Relaxed surfaces of Pt4Sb5Bi3 (R3)

Miller indices refer to the conventional cell with roughly a = 9.3 Å, c = 11.3 Å. A slab's termination, or an adsorbate's site, needn't be the most stable one. Unless it was free, the lattice is the bulk crystal's, which may come from another functional.

A (10-11) slab (6 Bi, 8 Pt and 10 Sb atoms), relaxed in RPBE with the first 16 atoms held:
24
Lattice="6.7074 0 0 0.0954 6.7068 0 0 0 26.2489" pbc="T T F"
Bi 5.895 2.091 5.998
Sb 4.614 5.421 6.087
Pt 3.572 3.194 7.122
Pt 0.144 6.406 7.165
Bi 2.691 0.595 7.585
Sb 1.017 3.922 7.581
Sb 6.008 0.987 9.351
Sb 4.402 4.34 9.372
Pt 0.194 3.445 10.121
Pt 3.581 0.143 10.257
Sb 2.695 2.657 11.032
Bi 1.087 5.976 11.063
Bi 5.99 2.603 12.686
Sb 4.399 5.946 12.725
Pt 0.03 0.029 13.623
Pt 3.447 3.533 13.556
Bi 2.555 1.002 14.383
Sb 1.012 4.347 14.406
Sb 4.321 3.86 16.134
Sb 5.96 0.486 16.195
Pt 0.159 2.977 16.525
Pt 3.556 6.354 16.693
Sb 2.484 2.01 17.536
Bi 1.173 5.328 17.719

A (10-11) slab with CO added as an adsorbate (6 Bi, 1 C, 1 O, 8 Pt and 10 Sb atoms), relaxed in RPBE with the first 16 atoms held:
26
Lattice="6.7074 0 0 0.0954 6.7068 0 0 0 26.2489" pbc="T T F"
Bi 1.171 5.311 6.004
Sb 2.491 1.994 6.184
Pt 3.565 6.331 7.02
Pt 0.157 2.954 7.185
Sb 5.97 0.464 7.546
Sb 4.316 3.841 7.606
Bi 2.592 0.955 9.33
Sb 0.977 4.29 9.323
Pt 0.03 0.029 10.126
Pt 3.447 3.533 10.192
Sb 4.399 5.946 11.024
Bi 5.99 2.603 11.063
Sb 2.695 2.657 12.717
Bi 1.087 5.976 12.686
Pt 3.581 0.143 13.492
Pt 0.194 3.445 13.628
Sb 5.994 1.038 14.336
Sb 4.389 4.311 14.401
Bi 2.728 0.808 16.096
Sb 0.989 4.2 16.103
Pt 0.17 6.688 16.596
Pt 3.553 3.499 16.875
Bi 6.044 2.381 17.798
Sb 4.658 5.869 17.801
C 2.951 3.171 18.66
O 2.606 3 19.753

A (10-11) slab with CO added as an adsorbate (6 Bi, 1 C, 1 O, 8 Pt and 10 Sb atoms), relaxed in RPBE with the first 16 atoms held:
26
Lattice="6.7074 0 0 0.0954 6.7068 0 0 0 26.2489" pbc="T T F"
Bi 5.895 2.091 5.998
Sb 4.614 5.421 6.087
Pt 3.572 3.194 7.122
Pt 0.144 6.406 7.165
Bi 2.691 0.595 7.585
Sb 1.017 3.922 7.581
Sb 6.008 0.987 9.351
Sb 4.402 4.34 9.372
Pt 0.194 3.445 10.121
Pt 3.581 0.143 10.257
Sb 2.695 2.657 11.032
Bi 1.087 5.976 11.063
Bi 5.99 2.603 12.686
Sb 4.399 5.946 12.725
Pt 0.03 0.029 13.623
Pt 3.447 3.533 13.556
Bi 2.564 1.007 14.344
Sb 0.961 4.273 14.481
Sb 6.002 0.689 16.129
Sb 4.273 4.123 16.099
Pt 3.574 6.625 16.698
Pt 0.115 3.277 16.882
Sb 2.623 2.277 17.625
Bi 1.196 5.786 17.897
C 6.227 2.99 18.681
O 5.903 2.822 19.779

A (10-11) slab (6 Bi, 8 Pt and 10 Sb atoms), relaxed in RPBE with the first 16 atoms held:
24
Lattice="6.7074 0 0 0.0954 6.7068 0 0 0 26.2489" pbc="T T F"
Bi 1.171 5.311 6.004
Sb 2.491 1.994 6.184
Pt 3.565 6.331 7.02
Pt 0.157 2.954 7.185
Sb 5.97 0.464 7.546
Sb 4.316 3.841 7.606
Bi 2.592 0.955 9.33
Sb 0.977 4.29 9.323
Pt 0.03 0.029 10.126
Pt 3.447 3.533 10.192
Sb 4.399 5.946 11.024
Bi 5.99 2.603 11.063
Sb 2.695 2.657 12.717
Bi 1.087 5.976 12.686
Pt 3.581 0.143 13.492
Pt 0.194 3.445 13.628
Sb 4.439 4.377 14.309
Sb 5.99 1.032 14.38
Bi 2.7 0.619 16.157
Sb 1.044 3.939 16.153
Pt 0.167 6.42 16.547
Pt 3.601 3.223 16.568
Sb 4.642 5.433 17.622
Bi 5.905 2.101 17.712
